Relaxed surfaces of Gd2Mn2O7 (Fd-3m)

Miller indices refer to the conventional cell with roughly a = 10.0 Å. A slab's termination, or an adsorbate's site, needn't be the most stable one. Unless it was free, the lattice is the bulk crystal's, which may come from another functional.

A (211) slab (16 Gd, 16 Mn and 56 O atoms, net moment 160 μB), relaxed in r2SCAN with the first 32 atoms held:
88
Lattice="7.0633 0 0 0 17.3015 0 0 0 23.536" pbc="T T F"
O 1.766 2.447 9.096
O 1.766 6.773 9.096
Gd 1.766 0 9.498
Mn 5.297 0 9.498
O 5.297 6.488 9.498
Mn 1.766 8.651 9.498
Gd 5.297 8.651 9.498
O 5.297 10.813 9.498
O 1.766 10.529 9.901
O 1.766 14.854 9.901
O 3.88 3.32 10.317
O 6.715 3.32 10.317
O 3.88 16.296 10.317
O 6.715 16.296 10.317
Gd 0 5.767 10.518
Gd 3.532 5.767 10.518
Mn 0 14.418 10.518
Mn 3.532 14.418 10.518
O 0.348 8.214 10.719
O 3.183 8.214 10.719
O 0.348 12.54 10.719
O 3.183 12.54 10.719
O 5.297 1.005 11.135
O 5.297 13.982 11.135
O 1.766 0.721 11.537
Gd 1.766 2.884 11.537
Mn 5.297 2.884 11.537
O 1.766 5.046 11.537
Mn 1.766 11.534 11.537
Gd 5.297 11.534 11.537
O 5.297 4.762 11.94
O 5.297 9.087 11.94
O 3.164 6.001 6.379
O 0.755 6.799 6.385
Gd 6.688 0.412 6.7
O 0.394 2.387 6.774
O 3.148 2.588 6.817
Mn 6.988 8.177 6.782
O 5.385 7.855 7.031
O 1.312 16.546 7.237
O 1.745 12.316 7.264
O 5.298 12.541 7.279
Gd 5.112 5.433 7.409
Mn 1.933 5.734 7.543
Gd 1.818 14.47 7.62
Mn 5.315 14.288 7.83
O 5.287 3.283 7.945
O 5.356 16.173 7.861
O 0.352 9.207 8.13
O 0.334 4.789 8.167
Mn 0.01 2.922 8.436
O 3.179 9.165 8.356
Gd 3.431 11.409 8.412
Mn 3.518 2.777 8.482
O 3.181 4.732 8.461
Gd 0.039 11.654 8.484
O 3.7 14.029 8.679
O 6.946 14.004 8.653
O 3.882 0.971 8.779
O 6.688 1.024 8.786
O 3.157 10.51 12.25
O 0.35 10.563 12.258
O 0.168 14.806 12.357
O 3.414 14.832 12.383
Gd 6.963 0.125 12.624
O 6.712 6.802 12.574
Mn 3.541 8.612 12.6
Mn 7.049 8.758 12.554
Gd 3.571 17.182 12.552
O 6.711 2.369 12.68
O 3.884 2.327 12.906
O 3.865 6.745 12.87
O 1.755 8.252 13.091
O 1.825 12.663 13.175
Mn 1.783 14.547 13.206
Gd 5.35 14.366 13.416
Mn 5.465 5.8 13.494
Gd 1.58 6.101 13.627
O 4.843 12.289 13.799
O 1.766 16.295 13.757
O 5.277 16.519 13.772
O 1.854 3.68 14.005
O 6.68 8.948 14.219
Mn 3.457 3.357 14.254
O 3.926 9.147 14.262
Gd 3.156 11.121 14.336
O 4.289 4.734 14.652
O 6.696 5.536 14.657

A (211) slab with H2O added as an adsorbate (16 Gd, 2 H, 16 Mn and 57 O atoms, net moment 160 μB), relaxed in r2SCAN with the first 28 atoms held:
91
Lattice="7.0633 0 0 0 17.3015 0 0 0 23.536" pbc="T T F"
O 3.164 6.001 6.379
O 0.755 6.799 6.384
Gd 6.688 0.412 6.7
O 0.394 2.387 6.774
O 3.148 2.588 6.816
Mn 6.988 8.177 6.782
O 5.385 7.855 7.031
O 1.312 16.546 7.237
O 1.745 12.316 7.263
O 5.298 12.541 7.278
Gd 5.112 5.433 7.408
Mn 1.933 5.734 7.542
Gd 1.818 14.47 7.62
Mn 5.315 14.288 7.83
O 5.287 3.283 7.945
O 5.356 16.173 7.86
O 0.352 9.207 8.13
O 0.334 4.789 8.166
Mn 0.01 2.922 8.436
O 3.179 9.165 8.356
Gd 3.431 11.409 8.411
Mn 3.518 2.777 8.481
O 3.181 4.732 8.461
Gd 0.039 11.654 8.484
O 3.7 14.029 8.679
O 6.946 14.004 8.653
O 3.882 0.971 8.778
O 6.688 1.024 8.785
O 1.757 6.793 9.022
O 1.757 2.464 9.141
Gd 1.854 0.087 9.334
O 5.26 6.372 9.383
Gd 5.125 8.61 9.466
Mn 1.836 8.686 9.495
O 5.292 10.818 9.541
Mn 5.267 17.255 9.518
O 1.717 10.548 9.868
O 1.772 14.913 10.021
O 6.698 3.385 10.34
O 3.895 16.236 10.316
O 6.684 16.249 10.342
Gd 0.104 5.85 10.36
O 3.88 3.24 10.469
Mn -0.001 14.419 10.506
Mn 3.539 14.36 10.507
O 0.332 8.243 10.568
Gd 3.637 5.608 10.685
O 3.149 8.112 10.675
O 3.139 12.535 10.658
O 0.346 12.556 10.688
O 5.301 13.866 10.989
O 5.264 0.936 11.131
O 1.798 0.687 11.453
Mn 5.396 2.781 11.546
Gd 1.584 2.886 11.539
Mn 1.716 11.541 11.487
O 1.73 5.131 11.684
Gd 5.326 11.406 11.688
O 5.264 9.038 11.817
O 5.293 4.681 12.066
O 0.326 10.517 12.235
O 3.127 10.48 12.213
Mn 7.03 8.683 12.432
O 0.129 14.75 12.36
O 3.432 14.775 12.364
O 6.696 6.784 12.487
Mn 3.526 8.589 12.547
Gd 3.572 17.175 12.531
Gd 7.012 17.273 12.552
O 6.778 2.252 12.656
O 3.872 6.737 12.838
O 4.018 2.236 13.003
O 1.735 8.251 13.04
O 1.794 12.633 13.111
Mn 1.781 14.514 13.142
Gd 5.313 14.314 13.383
Mn 5.469 5.81 13.509
Gd 1.57 6.108 13.665
O 1.769 16.257 13.7
O 5.292 16.455 13.725
O 4.842 12.23 13.858
O 1.88 3.65 13.979
O 6.611 8.829 14.143
Mn 3.497 3.383 14.197
O 3.968 9.098 14.189
Gd 3.056 11.048 14.339
O 4.293 4.772 14.673
O 6.709 5.57 14.663
H 0.308 11.54 14.754
H 0.284 10.026 14.883
O 0.773 10.844 15.239

A (211) slab with H2O added as an adsorbate (16 Gd, 2 H, 16 Mn and 57 O atoms, net moment 160 μB), relaxed in r2SCAN with the first 28 atoms held:
91
Lattice="7.0633 0 0 0 17.3015 0 0 0 23.536" pbc="T T F"
O 3.164 6.001 6.379
O 0.755 6.799 6.384
Gd 6.688 0.412 6.7
O 0.394 2.387 6.774
O 3.148 2.588 6.816
Mn 6.988 8.177 6.782
O 5.385 7.855 7.031
O 1.312 16.546 7.237
O 1.745 12.316 7.263
O 5.298 12.541 7.278
Gd 5.112 5.433 7.408
Mn 1.933 5.734 7.542
Gd 1.818 14.47 7.62
Mn 5.315 14.288 7.83
O 5.287 3.283 7.945
O 5.356 16.173 7.86
O 0.352 9.207 8.13
O 0.334 4.789 8.166
Mn 0.01 2.922 8.436
O 3.179 9.165 8.356
Gd 3.431 11.409 8.411
Mn 3.518 2.777 8.481
O 3.181 4.732 8.461
Gd 0.039 11.654 8.484
O 3.7 14.029 8.679
O 6.946 14.004 8.653
O 3.882 0.971 8.778
O 6.688 1.024 8.785
O 1.761 6.792 9.026
O 1.757 2.463 9.14
Gd 1.853 0.091 9.334
O 5.261 6.37 9.385
Gd 5.134 8.605 9.471
Mn 1.828 8.682 9.488
O 5.293 10.819 9.547
Mn 5.266 17.255 9.518
O 1.715 10.551 9.861
O 1.772 14.913 10.021
O 6.699 3.378 10.339
O 3.894 16.235 10.317
O 6.684 16.248 10.339
Gd 0.104 5.851 10.385
O 3.878 3.235 10.468
Mn 3.537 14.358 10.507
Mn 7.062 14.423 10.504
O 0.32 8.243 10.552
Gd 3.628 5.604 10.689
O 3.154 8.118 10.671
O 3.136 12.539 10.654
O 0.343 12.556 10.686
O 5.301 13.867 10.992
O 5.266 0.932 11.131
O 1.795 0.684 11.457
Mn 5.393 2.782 11.541
Gd 1.583 2.892 11.544
Mn 1.711 11.54 11.469
O 1.734 5.123 11.698
Gd 5.356 11.398 11.69
O 5.261 9.05 11.837
O 5.303 4.679 12.05
O 0.351 10.52 12.226
O 3.13 10.479 12.201
Mn 7.037 8.679 12.446
O 0.129 14.751 12.358
O 3.43 14.768 12.367
O 6.687 6.794 12.498
Mn 3.51 8.583 12.523
Gd 3.571 17.171 12.526
Gd 7.009 17.278 12.553
O 6.774 2.251 12.659
O 3.889 6.741 12.817
O 4.015 2.224 12.997
O 1.734 8.236 12.998
O 1.777 12.629 13.122
Mn 1.777 14.513 13.142
Gd 5.316 14.306 13.379
Mn 5.465 5.808 13.498
O 1.767 16.251 13.704
O 5.291 16.438 13.724
Gd 1.562 6.122 13.751
O 4.767 12.223 13.841
O 1.879 3.649 14.012
O 6.642 8.896 14.118
Mn 3.497 3.369 14.193
O 3.874 9.091 14.231
Gd 3.034 11.084 14.283
O 4.318 4.74 14.679
O 6.66 5.615 14.698
H 3.317 7.876 15.137
O 2.853 7.095 15.589
H 3.563 6.502 15.864

A (211) slab with H2O added as an adsorbate (16 Gd, 2 H, 16 Mn and 57 O atoms, net moment 160 μB), relaxed in r2SCAN with the first 28 atoms held:
91
Lattice="7.0633 0 0 0 17.3015 0 0 0 23.536" pbc="T T F"
O 3.164 6.001 6.379
O 0.755 6.799 6.384
Gd 6.688 0.412 6.7
O 0.394 2.387 6.774
O 3.148 2.588 6.816
Mn 6.988 8.177 6.782
O 5.385 7.855 7.031
O 1.312 16.546 7.237
O 1.745 12.316 7.263
O 5.298 12.541 7.278
Gd 5.112 5.433 7.408
Mn 1.933 5.734 7.542
Gd 1.818 14.47 7.62
Mn 5.315 14.288 7.83
O 5.287 3.283 7.945
O 5.356 16.173 7.86
O 0.352 9.207 8.13
O 0.334 4.789 8.166
Mn 0.01 2.922 8.436
O 3.179 9.165 8.356
Gd 3.431 11.409 8.411
Mn 3.518 2.777 8.481
O 3.181 4.732 8.461
Gd 0.039 11.654 8.484
O 3.7 14.029 8.679
O 6.946 14.004 8.653
O 3.882 0.971 8.778
O 6.688 1.024 8.785
O 1.755 6.793 9.02
O 1.758 2.462 9.138
Gd 1.857 0.083 9.337
O 5.257 6.371 9.383
Gd 5.126 8.608 9.468
Mn 1.829 8.677 9.491
O 5.29 10.816 9.54
Mn 5.271 17.254 9.517
O 1.707 10.545 9.857
O 1.779 14.91 10.04
O 6.699 3.387 10.339
O 3.904 16.229 10.32
O 6.69 16.25 10.336
Gd 0.102 5.862 10.364
O 3.88 3.241 10.479
Mn 3.557 14.354 10.521
Mn 7.062 14.419 10.509
O 0.325 8.245 10.56
Gd 3.64 5.603 10.69
O 3.145 8.1 10.673
O 3.146 12.525 10.654
O 0.346 12.556 10.675
O 5.311 13.851 10.994
O 5.274 0.937 11.129
O 1.817 0.691 11.452
Gd 1.587 2.889 11.532
Mn 1.702 11.532 11.455
Mn 5.402 2.78 11.55
O 1.726 5.138 11.68
Gd 5.288 11.413 11.676
O 5.254 9.043 11.82
O 5.301 4.684 12.074
O 0.323 10.547 12.242
O 3.104 10.462 12.186
O 0.133 14.75 12.361
O 3.479 14.753 12.392
O 6.689 6.801 12.502
Mn 3.513 8.581 12.539
Mn 7.02 8.7 12.455
Gd 3.597 17.16 12.524
Gd 7.025 17.275 12.543
O 6.79 2.25 12.653
O 3.864 6.731 12.849
O 4.057 2.222 13.022
O 1.724 8.264 13.051
O 1.785 12.626 13.088
Mn 1.807 14.538 13.111
Mn 5.468 5.812 13.518
Gd 5.383 14.305 13.495
Gd 1.564 6.113 13.663
O 1.789 16.267 13.673
O 5.317 16.445 13.73
O 4.68 12.185 13.841
O 1.901 3.659 13.958
O 6.602 8.926 14.118
H 0.582 12.622 14.138
Mn 3.516 3.384 14.185
O 3.928 9.108 14.189
Gd 2.981 11.006 14.296
O 4.313 4.764 14.687
O 6.712 5.579 14.672
H 6.276 12.211 14.782
O 7.009 12.856 14.886

A (211) slab with H2O added as an adsorbate (16 Gd, 2 H, 16 Mn and 57 O atoms, net moment 160 μB), relaxed in r2SCAN with the first 28 atoms held:
91
Lattice="7.0633 0 0 0 17.3015 0 0 0 23.536" pbc="T T F"
O 3.164 6.001 6.379
O 0.755 6.799 6.384
Gd 6.688 0.412 6.7
O 0.394 2.387 6.774
O 3.148 2.588 6.816
Mn 6.988 8.177 6.782
O 5.385 7.855 7.031
O 1.312 16.546 7.237
O 1.745 12.316 7.263
O 5.298 12.541 7.278
Gd 5.112 5.433 7.408
Mn 1.933 5.734 7.542
Gd 1.818 14.47 7.62
Mn 5.315 14.288 7.83
O 5.287 3.283 7.945
O 5.356 16.173 7.86
O 0.352 9.207 8.13
O 0.334 4.789 8.166
Mn 0.01 2.922 8.436
O 3.179 9.165 8.356
Gd 3.431 11.409 8.411
Mn 3.518 2.777 8.481
O 3.181 4.732 8.461
Gd 0.039 11.654 8.484
O 3.7 14.029 8.679
O 6.946 14.004 8.653
O 3.882 0.971 8.778
O 6.688 1.024 8.785
O 1.805 6.769 9.05
O 1.754 2.481 9.151
Gd 1.847 0.071 9.341
O 5.258 6.359 9.397
Gd 5.127 8.618 9.5
Mn 1.848 8.696 9.504
O 5.296 10.799 9.514
Mn 5.262 17.244 9.516
O 1.722 10.534 9.859
O 1.76 14.928 9.992
Gd 0.113 5.853 10.343
O 3.881 16.255 10.3
O 6.678 3.375 10.356
O 6.669 16.253 10.368
O 3.875 3.274 10.47
O 0.311 8.229 10.548
Mn 3.523 14.377 10.517
Gd 3.579 5.609 10.606
O 3.126 12.538 10.642
Mn 0.011 14.427 10.551
O 3.165 8.124 10.709
O 0.347 12.551 10.677
O 5.294 13.887 11.032
O 5.23 0.939 11.139
O 1.756 0.696 11.455
Mn 5.376 2.729 11.539
Mn 1.721 11.556 11.475
Gd 1.555 2.872 11.567
O 1.734 5.163 11.737
Gd 5.407 11.436 11.66
O 5.261 9.075 11.876
O 5.318 4.678 12.092
O 0.355 10.487 12.204
O 3.139 10.524 12.224
O 3.311 14.799 12.295
Mn 7.051 8.699 12.421
O 0.176 14.733 12.416
O 6.621 6.769 12.451
Gd 3.501 17.13 12.544
Mn 3.502 8.725 12.6
Gd 7.002 17.206 12.585
O 6.73 2.245 12.671
O 3.879 2.264 12.988
O 3.941 6.818 13.037
O 1.733 8.201 12.966
O 1.74 12.572 13.075
Mn 5.35 5.816 13.396
Gd 5.172 14.316 13.411
Mn 1.739 14.46 13.444
Gd 1.447 6.155 13.697
O 4.969 12.162 13.738
O 5.245 16.476 13.717
O 1.727 16.299 13.792
O 1.75 3.682 14.041
Mn 3.363 3.348 14.225
O 6.655 8.813 14.206
H 5.696 8.976 14.324
O 3.825 9.253 14.266
Gd 3.125 11.347 14.336
O 4.199 4.74 14.58
O 6.466 5.673 14.628
O 3.03 13.954 14.902
H 2.951 14.609 15.603

A (211) slab (16 Gd, 16 Mn and 56 O atoms, net moment 160 μB), relaxed in r2SCAN with the first 28 atoms held:
88
Lattice="7.0633 0 0 0 17.3015 0 0 0 23.536" pbc="T T F"
O 3.164 6.001 6.379
O 0.755 6.799 6.384
Gd 6.688 0.412 6.7
O 0.394 2.387 6.774
O 3.148 2.588 6.816
Mn 6.988 8.177 6.782
O 5.385 7.855 7.031
O 1.312 16.546 7.237
O 1.745 12.316 7.263
O 5.298 12.541 7.278
Gd 5.112 5.433 7.408
Mn 1.933 5.734 7.542
Gd 1.818 14.47 7.62
Mn 5.315 14.288 7.83
O 5.287 3.283 7.945
O 5.356 16.173 7.86
O 0.352 9.207 8.13
O 0.334 4.789 8.166
Mn 0.01 2.922 8.436
O 3.179 9.165 8.356
Gd 3.431 11.409 8.411
Mn 3.518 2.777 8.481
O 3.181 4.732 8.461
Gd 0.039 11.654 8.484
O 3.7 14.029 8.679
O 6.946 14.004 8.653
O 3.882 0.971 8.778
O 6.688 1.024 8.785
O 1.761 6.793 9.019
O 1.757 2.463 9.139
Gd 1.855 0.086 9.336
O 5.259 6.37 9.384
Gd 5.125 8.609 9.471
Mn 1.832 8.682 9.493
O 5.293 10.819 9.547
Mn 5.268 17.255 9.519
O 1.715 10.549 9.862
O 1.773 14.914 10.021
O 6.695 3.386 10.341
O 3.896 16.236 10.317
O 6.685 16.249 10.34
Gd 0.109 5.863 10.358
O 3.878 3.238 10.48
Mn 0 14.42 10.504
Mn 3.539 14.357 10.507
O 0.328 8.238 10.557
Gd 3.643 5.605 10.693
O 3.149 8.106 10.676
O 3.135 12.539 10.652
O 0.343 12.556 10.685
O 5.302 13.865 10.992
O 5.267 0.933 11.133
O 1.802 0.686 11.457
Gd 1.579 2.888 11.531
Mn 1.712 11.54 11.472
Mn 5.397 2.777 11.553
O 1.728 5.133 11.679
Gd 5.353 11.391 11.695
O 5.263 9.037 11.824
O 5.287 4.674 12.084
O 0.348 10.518 12.229
O 3.128 10.48 12.193
O 0.133 14.748 12.357
O 3.433 14.768 12.366
O 6.692 6.785 12.497
Mn 3.518 8.589 12.547
Mn 7.033 8.684 12.453
Gd 3.574 17.166 12.533
Gd 7.015 17.271 12.553
O 6.786 2.247 12.657
O 3.869 6.735 12.855
O 4.054 2.215 13.025
O 1.732 8.247 13.041
O 1.781 12.625 13.119
Mn 1.781 14.507 13.143
Gd 5.32 14.302 13.377
Mn 5.469 5.811 13.522
Gd 1.566 6.108 13.663
O 1.77 16.25 13.704
O 5.296 16.436 13.724
O 4.769 12.226 13.839
O 1.898 3.658 13.963
O 6.613 8.899 14.115
Mn 3.516 3.388 14.18
O 3.925 9.126 14.193
Gd 3.045 11.067 14.287
O 4.312 4.763 14.696
O 6.711 5.585 14.678

A (211) slab with NH3 added as an adsorbate (16 Gd, 3 H, 16 Mn, 1 N and 56 O atoms, net moment 160 μB), relaxed in r2SCAN with the first 28 atoms held:
92
Lattice="7.0633 0 0 0 17.3015 0 0 0 23.536" pbc="T T F"
O 3.164 6.001 6.379
O 0.755 6.799 6.384
Gd 6.688 0.412 6.7
O 0.394 2.387 6.774
O 3.148 2.588 6.816
Mn 6.988 8.177 6.782
O 5.385 7.855 7.031
O 1.312 16.546 7.237
O 1.745 12.316 7.263
O 5.298 12.541 7.278
Gd 5.112 5.433 7.408
Mn 1.933 5.734 7.542
Gd 1.818 14.47 7.62
Mn 5.315 14.288 7.83
O 5.287 3.283 7.945
O 5.356 16.173 7.86
O 0.352 9.207 8.13
O 0.334 4.789 8.166
Mn 0.01 2.922 8.436
O 3.179 9.165 8.356
Gd 3.431 11.409 8.411
Mn 3.518 2.777 8.481
O 3.181 4.732 8.461
Gd 0.039 11.654 8.484
O 3.7 14.029 8.679
O 6.946 14.004 8.653
O 3.882 0.971 8.778
O 6.688 1.024 8.785
O 1.761 6.795 9.023
O 1.756 2.462 9.138
Gd 1.853 0.089 9.334
O 5.258 6.369 9.385
Gd 5.128 8.605 9.474
Mn 1.831 8.68 9.493
O 5.293 10.818 9.548
Mn 5.267 17.255 9.517
O 1.715 10.55 9.861
O 1.772 14.914 10.019
O 6.695 3.383 10.339
O 3.895 16.235 10.315
O 6.685 16.249 10.337
Gd 0.108 5.858 10.374
O 3.878 3.234 10.471
Mn -0.001 14.424 10.502
Mn 3.538 14.358 10.506
O 0.323 8.243 10.557
Gd 3.635 5.605 10.699
O 3.154 8.111 10.68
O 3.135 12.539 10.652
O 0.342 12.556 10.684
O 5.302 13.867 10.991
O 5.27 0.931 11.129
O 1.797 0.684 11.455
Mn 5.394 2.779 11.544
Gd 1.58 2.893 11.531
Mn 1.709 11.54 11.467
O 1.732 5.122 11.677
Gd 5.357 11.396 11.691
O 5.262 9.046 11.839
O 5.284 4.671 12.073
O 0.349 10.52 12.227
O 3.13 10.482 12.195
Mn 7.034 8.681 12.45
O 0.132 14.756 12.355
O 3.431 14.768 12.365
O 6.674 6.791 12.495
Mn 3.512 8.589 12.547
Gd 3.572 17.167 12.524
Gd 7.011 17.28 12.552
O 6.779 2.252 12.658
O 3.877 6.735 12.868
O 4.03 2.204 13.002
O 1.733 8.246 13.016
O 1.774 12.633 13.116
Mn 1.778 14.516 13.141
Gd 5.32 14.309 13.373
Mn 5.463 5.809 13.522
Gd 1.547 6.12 13.731
O 1.769 16.253 13.706
O 5.293 16.439 13.725
O 4.774 12.232 13.842
O 1.899 3.677 13.993
O 6.645 8.897 14.125
Mn 3.515 3.37 14.169
O 3.898 9.132 14.222
Gd 3.039 11.097 14.274
O 4.388 4.68 14.71
O 6.663 5.672 14.731
H 3.261 7.767 15.391
N 2.771 6.956 15.799
H 3.479 6.295 16.1
H 2.251 7.259 16.613

A (211) slab with NH3 added as an adsorbate (16 Gd, 3 H, 16 Mn, 1 N and 56 O atoms, net moment 160 μB), relaxed in r2SCAN with the first 28 atoms held:
92
Lattice="7.0633 0 0 0 17.3015 0 0 0 23.536" pbc="T T F"
O 3.164 6.001 6.379
O 0.755 6.799 6.384
Gd 6.688 0.412 6.7
O 0.394 2.387 6.774
O 3.148 2.588 6.816
Mn 6.988 8.177 6.782
O 5.385 7.855 7.031
O 1.312 16.546 7.237
O 1.745 12.316 7.263
O 5.298 12.541 7.278
Gd 5.112 5.433 7.408
Mn 1.933 5.734 7.542
Gd 1.818 14.47 7.62
Mn 5.315 14.288 7.83
O 5.287 3.283 7.945
O 5.356 16.173 7.86
O 0.352 9.207 8.13
O 0.334 4.789 8.166
Mn 0.01 2.922 8.436
O 3.179 9.165 8.356
Gd 3.431 11.409 8.411
Mn 3.518 2.777 8.481
O 3.181 4.732 8.461
Gd 0.039 11.654 8.484
O 3.7 14.029 8.679
O 6.946 14.004 8.653
O 3.882 0.971 8.778
O 6.688 1.024 8.785
O 1.752 6.792 9.024
O 1.758 2.464 9.14
Gd 1.855 0.085 9.336
O 5.26 6.372 9.384
Gd 5.13 8.613 9.467
Mn 1.838 8.686 9.486
O 5.293 10.818 9.544
Mn 5.269 17.254 9.52
O 1.712 10.542 9.86
O 1.774 14.911 10.025
O 6.701 3.383 10.339
O 3.897 16.235 10.317
O 6.684 16.248 10.341
Gd 0.097 5.842 10.37
O 3.88 3.243 10.475
Mn 3.543 14.358 10.509
Mn 7.062 14.415 10.507
O 0.316 8.247 10.555
O 3.141 12.531 10.646
Gd 3.633 5.607 10.684
O 3.152 8.111 10.665
O 0.349 12.551 10.686
O 5.303 13.859 10.991
O 5.265 0.937 11.132
O 1.803 0.687 11.455
Mn 5.4 2.781 11.547
Gd 1.587 2.884 11.54
Mn 1.728 11.539 11.475
O 1.728 5.131 11.692
Gd 5.336 11.399 11.707
O 5.264 9.038 11.818
O 5.312 4.69 12.056
O 3.131 10.471 12.193
O 0.35 10.505 12.252
Mn 0.003 8.679 12.403
O 0.129 14.747 12.359
O 3.441 14.769 12.368
O 6.704 6.797 12.507
Mn 3.531 8.596 12.532
Gd 3.576 17.166 12.535
Gd 7.014 17.27 12.552
O 6.782 2.251 12.655
O 3.881 6.737 12.823
O 4.037 2.236 13.016
O 1.747 8.226 12.96
O 1.801 12.631 13.08
Mn 1.784 14.51 13.132
Gd 5.323 14.303 13.401
Mn 5.47 5.808 13.505
Gd 1.572 6.112 13.675
O 1.77 16.251 13.694
O 5.297 16.453 13.726
O 4.824 12.232 13.85
O 1.886 3.643 13.975
Mn 3.502 3.379 14.2
O 6.575 8.85 14.178
O 3.883 9.05 14.185
Gd 2.994 11.099 14.338
H 6.937 9.674 14.555
O 4.283 4.785 14.662
O 6.711 5.538 14.653
H 0.303 11.44 15.733
N 1.164 10.903 15.828
H 1.034 10.336 16.661
